Relaxed structures from a DFT study of an O vacancy near the interface of monoclinic HfO2(001) on amorphous SiO2

They can include metastable forms and reference structures, such as a clean host or a free molecule. Learned potentials proposed many of the starting structures, and made any amorphous part.

A reaction's end (H2Hf50O177Si39), relaxed in r2SCAN:
268
Lattice="11.4649 0 0 0.1224 11.5557 0 0 0 26.6217" pbc="T T T"
O 10.472 1.815 0.123
O 0.459 4.072 0.088
O 2.861 8.641 0.093
O 7.898 8.806 0.087
O 3.424 11.328 0.081
O 1.148 6.731 0.196
O 6.174 4.162 0.316
O 2.763 2.304 0.515
O 9.566 5.331 0.469
O 0.567 9.307 0.513
O 7.435 0.229 0.64
Hf 5.659 11.395 0.693
O 5.429 7.002 0.765
Hf 3.518 6.778 0.964
Hf 9.97 9.01 0.965
Hf 0.763 2.231 1.234
Hf 7.77 4.479 1.27
Hf 9.108 0.771 1.413
Hf 4.731 3.193 1.39
Hf 2.393 10.099 1.548
Hf 0.106 5.587 1.581
Hf 6.804 7.975 1.675
O 1.177 0.309 1.775
O 8.304 2.669 1.825
O 3.604 4.891 1.75
O 5.841 9.716 1.888
O 10.604 7.347 1.99
O 5.466 1.444 2.37
O 10.122 10.679 2.404
O 7.733 6.162 2.478
O 0.902 3.773 2.556
O 3.28 8.353 2.57
O 8.597 8.666 2.716
O 10.807 1.742 2.752
O 6.285 4.011 2.838
O 1.666 6.271 2.803
O 3.855 10.968 2.767
O 3.54 2.853 3.234
O 10.295 5.104 3.21
O 8.136 0.551 3.299
O 1.243 9.736 3.274
O 5.879 7.577 3.503
Hf 0.208 -0.001 3.661
Hf 7.139 2.288 3.7
Hf 2.612 4.616 3.695
Hf 9.479 6.971 3.71
Hf 4.832 9.348 3.749
Hf 3.971 1.052 4.03
Hf 1.768 7.93 4.129
Hf 8.664 10.293 4.102
Hf 10.856 3.351 4.161
Hf 6.312 5.685 4.181
O 1.935 0.785 4.41
O 8.852 3.036 4.511
O 4.315 5.39 4.476
O 6.65 10.03 4.458
O 11.22 7.556 4.553
O 5.863 1.309 5.043
O 1.311 3.633 5.108
O 8.22 5.926 5.122
O 10.548 10.547 5.051
O 3.646 8.245 5.161
O 11.15 1.468 5.345
O 4.369 10.724 5.347
O 6.6 3.777 5.396
O 2.058 6.078 5.407
O 8.945 8.386 5.371
O 3.597 2.042 5.912
O 1.363 8.97 5.92
O 8.281 11.291 5.936
O 10.499 4.386 5.959
O 5.955 6.586 6.062
Hf 1.594 1.735 6.292
Hf 10.851 8.619 6.342
Hf 6.279 10.96 6.301
Hf 8.48 4.053 6.353
Hf 3.924 6.356 6.377
Hf 9.908 0.411 6.717
Hf 5.321 2.744 6.724
Hf 3.11 9.651 6.746
Hf 0.778 5.06 6.789
Hf 7.702 7.343 6.793
O 2.147 11.446 7.047
O 8.976 2.234 7.133
O 4.368 4.529 7.138
O 6.717 9.12 7.101
O 11.317 6.852 7.226
O 10.889 10.272 7.649
O 6.219 1.045 7.664
O 1.664 3.349 7.722
O 8.584 5.651 7.773
O 4.012 7.955 7.77
O 4.786 10.521 7.937
O 0.109 1.288 7.959
O 7.025 3.626 8.002
O 2.45 5.921 8.033
O 9.356 8.194 8.031
O 8.836 0.082 8.528
O 2.014 9.301 8.507
O 4.292 2.432 8.559
O 11.168 4.707 8.627
O 6.68 7.036 8.691
Hf 7.922 1.873 8.911
Hf 5.679 8.81 8.947
Hf 1.105 11.117 8.889
Hf 3.335 4.212 8.975
Hf 10.243 6.516 9.068
Hf 4.715 0.595 9.3
Hf 0.178 2.892 9.382
Hf 7.121 5.206 9.438
Hf 9.394 9.83 9.362
Hf 2.51 7.558 9.452
O 2.72 0.252 9.69
O 7.404 9.539 9.73
O 9.652 2.44 9.868
O 5.113 4.897 9.856
O 0.541 7.116 9.906
O 11.275 10.13 10.209
O 6.606 0.841 10.259
O 2.051 3.169 10.322
O 8.985 5.381 10.402
O 4.447 7.734 10.396
O 7.349 3.294 10.543
O 5.15 10.233 10.518
O 0.48 0.997 10.561
O 2.846 5.604 10.619
O 9.699 7.927 10.725
O 4.339 1.6 11.104
O 2.13 8.858 11.1
O 8.985 10.955 11.145
O 11.275 3.864 11.261
O 6.737 6.122 11.527
Hf 2.333 1.217 11.561
Hf 9.235 3.626 11.593
Hf 4.733 5.928 11.62
Hf 7.075 10.464 11.611
Hf 0.134 8.264 11.697
Hf 6.15 2.199 11.806
Hf 10.769 11.539 11.841
Hf 3.866 9.478 11.909
Hf 1.591 4.585 12.023
Hf 8.436 7.038 12.383
O 7.537 8.761 12.384
O 3.037 11.148 12.384
O 5.035 3.86 12.477
O 1.486 6.882 12.539
O 11.023 9.838 12.717
O 9.661 1.659 12.798
O 7.23 0.674 12.883
O 2.58 2.901 12.895
O 4.018 7.735 13.018
O 7.632 3.078 13.061
O 9.383 4.943 13.085
O 10.519 7.078 13.148
O 5.469 10.526 13.087
O 0.719 0.666 13.161
O 3.31 5.406 13.246
Si 4.044 3.144 13.58
O 0.515 4.784 13.641
Si 2.724 6.892 13.576
O 4.794 1.618 13.674
Si 8.273 1.707 13.653
Si 10.629 5.593 13.912
Si 5.05 0.046 14.264
O 1.608 9.811 14.273
O 8.149 6.938 14.373
Si 0.859 11.289 14.474
O 4.051 3.697 15.06
O 2.268 7.374 15.055
O 3.963 11.011 15.122
O 10.81 11.052 15.057
O 8.235 1.665 15.276
O 6.188 0.202 15.387
O 10.465 5.407 15.508
Si 1.59 8.77 15.534
O 8.947 9.177 15.526
O 1.557 0.388 15.732
Si 8.307 7.687 15.776
O 11.501 8.648 15.951
Si 10.346 9.809 16
Si 6.933 1.34 16.24
Si 2.915 11.067 16.334
O 6.016 2.665 16.467
Si 4.649 3.541 16.544
O 6.853 7.786 16.451
O 2.439 9.545 16.689
Si 10.395 5.895 17.038
O 9.221 7.006 16.97
O 4.914 5.021 17.112
O 3.47 2.845 17.391
O 0.378 6.483 17.51
O 10.221 10.36 17.498
O 3.391 0.222 17.643
O 4.605 7.676 17.615
O 7.266 0.743 17.702
Si 6.113 8.301 17.774
O 6.336 9.891 17.82
O 10.075 4.718 18.142
Si 4.378 6.139 18.173
Si 3.048 1.638 18.36
O 2.803 5.902 18.448
O 1.476 1.684 18.7
Si 7.033 11.053 18.704
Si 1.297 6.331 18.835
Si 10.046 10.578 19.075
O 6.652 7.711 19.208
O 8.45 10.646 19.395
O 10.704 0.373 19.481
Si 10.678 4.394 19.638
O 1.346 7.719 19.642
O 3.978 1.762 19.665
O 0.623 5.184 19.751
O 5.911 11.367 19.823
Si 0.35 1.477 19.854
Si 5.943 6.391 19.876
O 10.744 9.362 19.889
O 10.982 2.849 19.967
O 7.133 5.333 20.197
O 1.792 10.157 20.442
Si 0.724 8.927 20.486
Si 4.805 0.784 20.651
O 9.642 4.888 20.778
O 1.155 1.032 21.214
O 5.193 6.702 21.303
Si 8.175 5.031 21.406
O 3.655 0.012 21.527
O 5.846 1.679 21.488
Si 2.172 11.264 21.58
O 5.107 4.114 21.978
O 0.538 8.509 22.044
O 7.673 3.631 22.109
H 0.866 5.604 22.265
Si 6.203 2.977 22.355
H 0.211 5.907 22.424
Si 4.918 5.645 22.494
O 8.168 6.274 22.479
O 1.704 10.631 23.023
O 3.458 5.761 23.123
Si 0.736 9.351 23.408
O 5.951 5.869 23.72
Si 7.349 6.642 23.849
O 6.055 2.443 23.887
O 10.76 9.815 23.951
O 7.051 8.188 24.2
O 10.094 0.694 24.337
O 11.151 2.994 24.44
O 1.745 4.521 24.47
O 8.253 10.4 24.497
O 3.521 1.452 24.594
Si 3.219 5.132 24.605
O 1.326 8.416 24.589
O 10.762 5.537 24.76
Si 9.78 10.756 24.804
Si 4.822 2.419 24.912
O 4.211 3.902 24.983
Si 0.308 4.338 25.092
O 8.172 6.037 25.107
Si 11.054 1.607 25.215
Si 7.234 9.401 25.278
O 1.105 1.087 25.658
O 3.427 6.224 25.715
Si 9.659 6.236 25.711
O 5.912 10.198 25.716
Si 2.738 1.105 25.975
O 10.113 7.742 25.978
Si 1.361 8.216 26.188
O 5.225 1.819 26.381
O 9.945 10.754 26.423

A reaction's end (H2Hf50O177Si39), relaxed in r2SCAN:
268
Lattice="11.4649 0 0 0.1224 11.5557 0 0 0 26.6217" pbc="T T T"
O 10.464 1.818 0.112
O 0.466 4.075 0.065
O 2.859 8.638 0.091
O 7.897 8.814 0.086
O 3.419 11.322 0.081
O 1.142 6.73 0.191
O 6.16 4.161 0.307
O 2.755 2.3 0.511
O 9.572 5.323 0.467
O 0.565 9.306 0.51
O 7.432 0.234 0.632
Hf 5.655 11.399 0.69
O 5.429 7.003 0.755
Hf 3.519 6.776 0.954
Hf 9.968 9.01 0.96
Hf 0.756 2.23 1.224
Hf 7.76 4.48 1.257
Hf 9.103 0.773 1.407
Hf 4.722 3.192 1.386
Hf 2.39 10.096 1.546
Hf 0.103 5.585 1.571
O 3.6 4.892 1.747
Hf 6.802 7.977 1.67
O 1.173 0.31 1.771
O 8.299 2.673 1.818
O 5.837 9.717 1.883
O 10.601 7.346 1.985
O 5.463 1.444 2.365
O 10.117 10.68 2.396
O 0.899 3.772 2.544
O 7.73 6.161 2.469
O 3.277 8.351 2.566
O 10.802 1.742 2.745
O 8.594 8.666 2.713
O 6.281 4.013 2.831
O 1.66 6.271 2.801
O 3.85 10.967 2.766
O 3.536 2.852 3.231
O 10.295 5.105 3.207
O 8.132 0.552 3.293
O 1.239 9.735 3.272
O 5.876 7.577 3.497
Hf 0.205 0.001 3.655
Hf 7.136 2.29 3.693
Hf 2.609 4.617 3.69
Hf 9.478 6.97 3.705
Hf 4.829 9.348 3.745
Hf 3.967 1.052 4.027
Hf 1.765 7.929 4.125
Hf 8.661 10.294 4.097
Hf 10.853 3.352 4.154
Hf 6.309 5.685 4.175
O 1.931 0.785 4.407
O 8.85 3.036 4.506
O 4.312 5.389 4.472
O 11.217 7.557 4.55
O 6.647 10.029 4.454
O 5.861 1.31 5.037
O 10.545 10.547 5.045
O 1.308 3.633 5.101
O 8.217 5.926 5.116
O 3.644 8.245 5.158
O 11.147 1.468 5.341
O 4.367 10.724 5.344
O 6.598 3.777 5.391
O 2.055 6.078 5.404
O 8.943 8.386 5.368
O 3.594 2.042 5.909
O 1.361 8.969 5.918
O 8.279 11.292 5.931
O 10.497 4.385 5.955
O 5.954 6.587 6.056
Hf 1.591 1.735 6.288
Hf 8.479 4.053 6.349
Hf 10.848 8.619 6.338
Hf 6.277 10.96 6.296
Hf 3.923 6.356 6.374
Hf 9.905 0.411 6.712
Hf 5.319 2.744 6.72
Hf 3.107 9.651 6.742
Hf 0.776 5.059 6.785
Hf 7.701 7.343 6.789
O 2.144 11.446 7.043
O 8.974 2.234 7.129
O 4.367 4.529 7.135
O 6.716 9.121 7.097
O 11.315 6.851 7.222
O 10.887 10.273 7.645
O 6.217 1.046 7.659
O 1.663 3.349 7.718
O 8.583 5.651 7.769
O 4.01 7.954 7.767
O 4.784 10.521 7.932
O 0.107 1.288 7.956
O 7.024 3.626 7.998
O 2.449 5.92 8.03
O 9.356 8.193 8.03
O 8.834 0.081 8.524
O 2.014 9.301 8.505
O 4.292 2.433 8.556
O 11.167 4.706 8.624
O 6.679 7.035 8.687
Hf 7.922 1.874 8.908
Hf 5.678 8.809 8.943
Hf 1.103 11.117 8.886
Hf 3.334 4.213 8.973
Hf 10.242 6.515 9.066
Hf 4.713 0.594 9.295
Hf 0.177 2.892 9.38
Hf 7.122 5.206 9.435
Hf 2.509 7.556 9.45
Hf 9.393 9.831 9.358
O 2.718 0.253 9.685
O 7.404 9.535 9.729
O 9.651 2.441 9.867
O 5.114 4.898 9.854
O 0.54 7.115 9.903
O 11.274 10.13 10.205
O 6.605 0.841 10.254
O 2.05 3.169 10.319
O 8.985 5.378 10.399
O 4.446 7.734 10.393
O 7.348 3.295 10.54
O 5.149 10.232 10.511
O 0.479 0.996 10.56
O 2.847 5.603 10.616
O 9.699 7.923 10.729
O 4.338 1.599 11.1
O 2.127 8.855 11.098
O 8.985 10.955 11.141
O 11.274 3.865 11.259
O 6.74 6.125 11.532
Hf 2.333 1.217 11.559
Hf 9.235 3.629 11.593
Hf 4.735 5.927 11.617
Hf 7.074 10.463 11.605
Hf 0.134 8.26 11.697
Hf 6.149 2.198 11.801
Hf 10.77 11.537 11.84
Hf 3.865 9.475 11.903
Hf 1.59 4.585 12.023
Hf 8.44 7.042 12.394
O 7.54 8.765 12.389
O 3.033 11.144 12.377
O 5.036 3.86 12.472
O 1.488 6.874 12.532
O 11.021 9.835 12.713
O 9.662 1.658 12.794
O 7.229 0.673 12.874
O 2.581 2.901 12.894
O 4.016 7.734 13.017
O 7.632 3.076 13.057
O 9.384 4.942 13.093
O 5.465 10.525 13.075
O 0.719 0.662 13.163
O 3.313 5.403 13.245
O 10.526 7.074 13.153
Si 8.273 1.704 13.646
Si 4.046 3.147 13.578
O 0.516 4.78 13.643
Si 2.724 6.888 13.573
O 4.794 1.619 13.669
Si 10.631 5.59 13.922
Si 5.045 0.044 14.252
O 1.603 9.803 14.272
O 8.174 6.954 14.388
Si 0.859 11.283 14.476
O 4.064 3.7 15.06
O 2.261 7.366 15.051
O 3.958 11.013 15.11
O 10.809 11.049 15.057
O 8.233 1.658 15.268
O 6.189 0.188 15.37
O 10.477 5.403 15.522
Si 1.591 8.764 15.536
O 8.949 9.19 15.58
O 1.556 0.377 15.738
Si 8.326 7.689 15.801
O 11.505 8.652 15.968
Si 10.358 9.82 16.025
Si 6.932 1.321 16.229
Si 2.92 11.057 16.331
O 6.014 2.643 16.472
Si 4.649 3.524 16.548
O 6.867 7.765 16.468
O 2.454 9.532 16.682
O 9.246 7.005 16.988
O 4.917 4.994 17.138
Si 10.421 5.894 17.054
O 3.461 2.823 17.378
O 0.413 6.467 17.517
O 10.271 10.397 17.517
O 3.401 0.205 17.641
O 4.613 7.65 17.629
O 7.269 0.707 17.678
Si 6.119 8.282 17.785
O 6.33 9.873 17.832
O 10.104 4.734 18.18
Si 4.391 6.116 18.199
Si 3.054 1.619 18.359
O 2.818 5.881 18.492
O 1.485 1.655 18.711
Si 7.039 11.039 18.702
Si 1.317 6.35 18.858
Si 10.062 10.603 19.093
H 7.981 2.898 19.218
O 6.668 7.702 19.218
O 8.461 10.642 19.39
O 10.689 0.41 19.527
O 1.382 7.77 19.604
O 3.993 1.755 19.657
H 8.359 2.432 19.654
Si 10.7 4.426 19.684
O 0.615 5.266 19.831
O 5.929 11.368 19.829
Si 0.37 1.49 19.881
Si 5.964 6.384 19.893
O 10.764 9.389 19.909
O 11.05 2.887 20
O 7.157 5.334 20.222
O 1.811 10.182 20.449
Si 0.75 8.946 20.484
Si 4.823 0.789 20.653
O 9.66 4.89 20.831
O 1.176 1.046 21.24
O 5.213 6.712 21.315
Si 8.188 5.035 21.443
O 3.675 0.024 21.542
O 5.861 1.693 21.483
Si 2.192 11.276 21.597
O 5.108 4.122 21.977
O 0.579 8.492 22.035
O 7.675 3.645 22.154
Si 6.202 2.986 22.364
Si 4.921 5.652 22.498
O 8.168 6.282 22.509
O 1.717 10.627 23.029
O 3.457 5.782 23.11
Si 0.748 9.342 23.401
O 5.942 5.863 23.735
O 6.036 2.444 23.89
Si 7.336 6.642 23.871
O 10.765 9.807 23.93
O 7.034 8.188 24.21
O 10.096 0.686 24.326
O 11.155 2.985 24.427
O 1.706 4.573 24.411
O 8.258 10.392 24.486
O 3.507 1.439 24.589
Si 3.194 5.142 24.582
O 1.327 8.411 24.588
O 10.73 5.528 24.735
Si 9.785 10.745 24.79
Si 4.798 2.419 24.906
O 4.166 3.894 24.96
Si 0.293 4.342 25.072
O 8.149 6.041 25.139
Si 11.05 1.602 25.207
Si 7.231 9.407 25.277
O 1.096 1.078 25.659
O 3.414 6.215 25.71
Si 9.65 6.232 25.71
O 5.912 10.209 25.711
Si 2.73 1.096 25.974
O 10.109 7.738 25.974
Si 1.359 8.215 26.186
O 5.207 1.822 26.376
O 9.949 10.748 26.41

A reaction's end (H2Hf50O177Si39), relaxed in HSE06:
268
Lattice="11.4649 0 0 0.1224 11.5557 0 0 0 26.6217" pbc="T T T"
O 10.483 1.807 0.129
O 0.458 4.071 0.094
O 2.863 8.642 0.098
O 7.905 8.803 0.08
O 3.434 11.331 0.092
O 1.162 6.734 0.208
O 6.179 4.151 0.328
O 2.771 2.305 0.522
O 9.556 5.328 0.464
O 0.572 9.303 0.516
O 7.445 0.236 0.638
Hf 5.676 11.396 0.681
O 5.431 7.007 0.77
Hf 3.522 6.78 0.963
Hf 9.978 9.007 0.961
Hf 0.772 2.229 1.239
Hf 7.769 4.476 1.28
Hf 9.112 0.775 1.421
Hf 4.732 3.193 1.399
Hf 0.105 5.59 1.585
Hf 2.396 10.099 1.556
Hf 6.804 7.983 1.674
O 1.186 0.311 1.785
O 8.309 2.669 1.836
O 3.612 4.897 1.764
O 5.84 9.721 1.888
O 10.603 7.344 1.996
O 5.464 1.447 2.373
O 10.12 10.681 2.405
O 7.729 6.165 2.48
O 0.899 3.776 2.559
O 3.275 8.354 2.573
O 8.601 8.665 2.713
O 10.817 1.74 2.753
O 6.294 4.009 2.845
O 1.663 6.267 2.81
O 3.85 10.961 2.784
O 3.539 2.852 3.233
O 10.294 5.104 3.207
O 8.139 0.55 3.299
O 1.243 9.736 3.274
O 5.879 7.58 3.497
Hf 7.143 2.284 3.702
Hf 2.614 4.615 3.695
Hf 9.479 6.968 3.71
Hf 4.832 9.347 3.75
Hf 0.334 11.552 3.662
Hf 3.968 1.051 4.035
Hf 1.764 7.928 4.133
Hf 8.662 10.292 4.105
Hf 10.855 3.35 4.164
Hf 6.309 5.688 4.184
O 1.934 0.787 4.418
O 8.854 3.036 4.517
O 4.315 5.389 4.484
O 6.65 10.03 4.462
O 11.218 7.558 4.558
O 5.859 1.313 5.045
O 1.306 3.636 5.111
O 8.214 5.931 5.122
O 10.543 10.552 5.053
O 3.64 8.25 5.162
O 11.154 1.468 5.345
O 6.606 3.776 5.397
O 2.062 6.077 5.408
O 8.95 8.385 5.369
O 4.377 10.721 5.351
O 3.597 2.046 5.909
O 1.362 8.971 5.919
O 8.282 11.294 5.932
O 10.498 4.39 5.954
O 5.955 6.593 6.056
Hf 1.596 1.739 6.29
Hf 10.853 8.623 6.341
Hf 6.282 10.964 6.299
Hf 8.483 4.056 6.351
Hf 3.927 6.36 6.375
Hf 9.906 0.417 6.719
Hf 5.32 2.75 6.726
Hf 3.108 9.657 6.747
Hf 0.776 5.065 6.79
Hf 7.7 7.349 6.794
O 2.145 11.449 7.05
O 8.976 2.236 7.136
O 4.37 4.534 7.143
O 6.718 9.126 7.105
O 11.316 6.855 7.229
O 10.884 10.277 7.649
O 6.213 1.05 7.665
O 1.66 3.355 7.723
O 8.576 5.658 7.769
O 4.006 7.961 7.77
O 4.79 10.522 7.937
O 0.112 1.289 7.957
O 7.03 3.626 7.998
O 2.454 5.921 8.03
O 9.359 8.195 8.03
O 8.833 0.083 8.524
O 2.015 9.306 8.506
O 4.291 2.435 8.552
O 11.166 4.709 8.618
O 6.677 7.04 8.682
Hf 7.92 1.873 8.907
Hf 5.679 8.812 8.943
Hf 1.103 11.119 8.885
Hf 3.335 4.213 8.971
Hf 10.242 6.515 9.064
Hf 4.711 0.598 9.299
Hf 0.174 2.894 9.381
Hf 7.117 5.209 9.435
Hf 9.388 9.832 9.363
Hf 2.504 7.559 9.451
O 2.717 0.262 9.686
O 7.401 9.542 9.734
O 9.65 2.441 9.867
O 5.111 4.901 9.858
O 0.538 7.116 9.909
O 11.268 10.14 10.206
O 6.598 0.85 10.26
O 2.044 3.181 10.321
O 8.979 5.377 10.386
O 4.44 7.743 10.391
O 7.351 3.296 10.536
O 5.15 10.235 10.517
O 0.483 1.001 10.561
O 2.849 5.609 10.616
O 9.702 7.924 10.725
O 4.335 1.612 11.093
O 2.127 8.85 11.097
O 8.984 10.954 11.143
O 11.271 3.871 11.248
O 6.736 6.131 11.519
Hf 2.337 1.223 11.554
Hf 9.234 3.63 11.582
Hf 4.732 5.936 11.614
Hf 7.074 10.468 11.609
Hf 0.131 8.263 11.697
Hf 6.144 2.21 11.804
Hf 10.77 11.539 11.839
Hf 3.862 9.48 11.903
Hf 1.585 4.592 12.018
Hf 8.43 7.047 12.394
O 7.53 8.768 12.387
O 3.028 11.147 12.366
O 5.035 3.872 12.478
O 1.482 6.876 12.54
O 11.033 9.842 12.711
O 9.653 1.656 12.795
O 7.22 0.684 12.879
O 2.58 2.91 12.888
O 7.636 3.081 13.046
O 4.013 7.727 13.003
O 9.369 4.958 13.068
O 5.46 10.538 13.083
O 0.708 0.659 13.166
O 3.306 5.403 13.243
O 10.514 7.08 13.152
Si 8.267 1.712 13.646
Si 4.039 3.162 13.575
O 0.498 4.782 13.626
Si 2.723 6.889 13.571
O 4.795 1.636 13.655
Si 10.616 5.59 13.903
Si 5.046 0.068 14.25
O 1.607 9.811 14.274
O 8.145 6.941 14.382
Si 0.844 11.277 14.474
O 2.28 7.381 15.046
O 4.05 3.694 15.062
O 10.803 11.029 15.066
O 3.95 11.06 15.106
O 8.224 1.677 15.267
O 6.178 0.223 15.377
O 10.456 5.383 15.497
Si 1.608 8.775 15.534
O 8.968 9.148 15.561
O 1.532 0.379 15.734
Si 8.313 7.667 15.794
O 11.53 8.65 15.977
Si 10.362 9.792 16.024
Si 6.927 1.353 16.235
Si 2.908 11.082 16.321
O 6.016 2.678 16.473
Si 4.647 3.547 16.547
O 6.864 7.78 16.473
O 2.472 9.55 16.672
Si 10.394 5.854 17.03
O 9.219 6.961 16.974
O 4.899 5.026 17.114
O 3.474 2.85 17.398
O 0.375 6.442 17.497
O 10.239 10.346 17.518
O 3.373 0.234 17.633
O 4.61 7.677 17.62
O 7.258 0.743 17.69
Si 6.117 8.298 17.787
O 6.342 9.886 17.835
O 10.082 4.676 18.133
Si 4.371 6.144 18.176
Si 3.042 1.644 18.36
O 2.798 5.917 18.462
O 1.474 1.698 18.707
Si 7.035 11.06 18.701
Si 1.282 6.321 18.831
Si 10.048 10.586 19.088
O 6.645 7.707 19.221
O 8.453 10.665 19.392
O 10.706 0.381 19.48
Si 10.674 4.379 19.637
O 1.299 7.715 19.625
O 3.972 1.752 19.664
O 0.612 5.179 19.752
O 5.919 11.378 19.821
Si 0.356 1.475 19.861
Si 5.932 6.388 19.878
O 10.731 9.381 19.926
O 10.99 2.844 19.991
O 7.114 5.323 20.196
O 1.794 10.132 20.446
Si 0.711 8.918 20.495
Si 4.802 0.78 20.648
O 9.624 4.878 20.758
O 1.162 1.01 21.209
O 5.176 6.695 21.299
Si 8.164 5.022 21.395
O 5.83 1.68 21.491
O 3.78 11.55 21.517
Si 2.177 11.242 21.575
O 5.108 4.116 21.99
O 7.666 3.625 22.102
O 0.544 8.492 22.05
H 0.856 5.573 22.258
Si 6.198 2.974 22.357
H 0.204 5.882 22.427
Si 4.916 5.647 22.497
O 8.163 6.268 22.462
O 1.712 10.614 23.016
O 3.459 5.759 23.129
Si 0.743 9.341 23.408
O 5.953 5.889 23.712
Si 7.357 6.648 23.834
O 6.052 2.438 23.887
O 10.77 9.814 23.947
O 7.07 8.194 24.188
O 10.115 0.689 24.344
O 11.164 2.986 24.449
O 1.748 4.522 24.478
O 8.268 10.399 24.491
O 3.524 1.45 24.602
Si 3.221 5.128 24.608
O 1.33 8.418 24.598
O 10.767 5.527 24.766
Si 9.792 10.752 24.802
Si 4.823 2.418 24.913
O 4.213 3.898 24.978
Si 0.313 4.333 25.099
O 8.185 6.042 25.084
Si 11.067 1.603 25.225
Si 7.248 9.401 25.271
O 1.117 1.092 25.676
O 3.429 6.214 25.721
Si 9.661 6.229 25.708
O 5.93 10.198 25.709
Si 2.751 1.107 25.987
O 10.121 7.728 25.988
Si 1.367 8.215 26.194
O 5.221 1.818 26.383
O 9.952 10.745 26.419
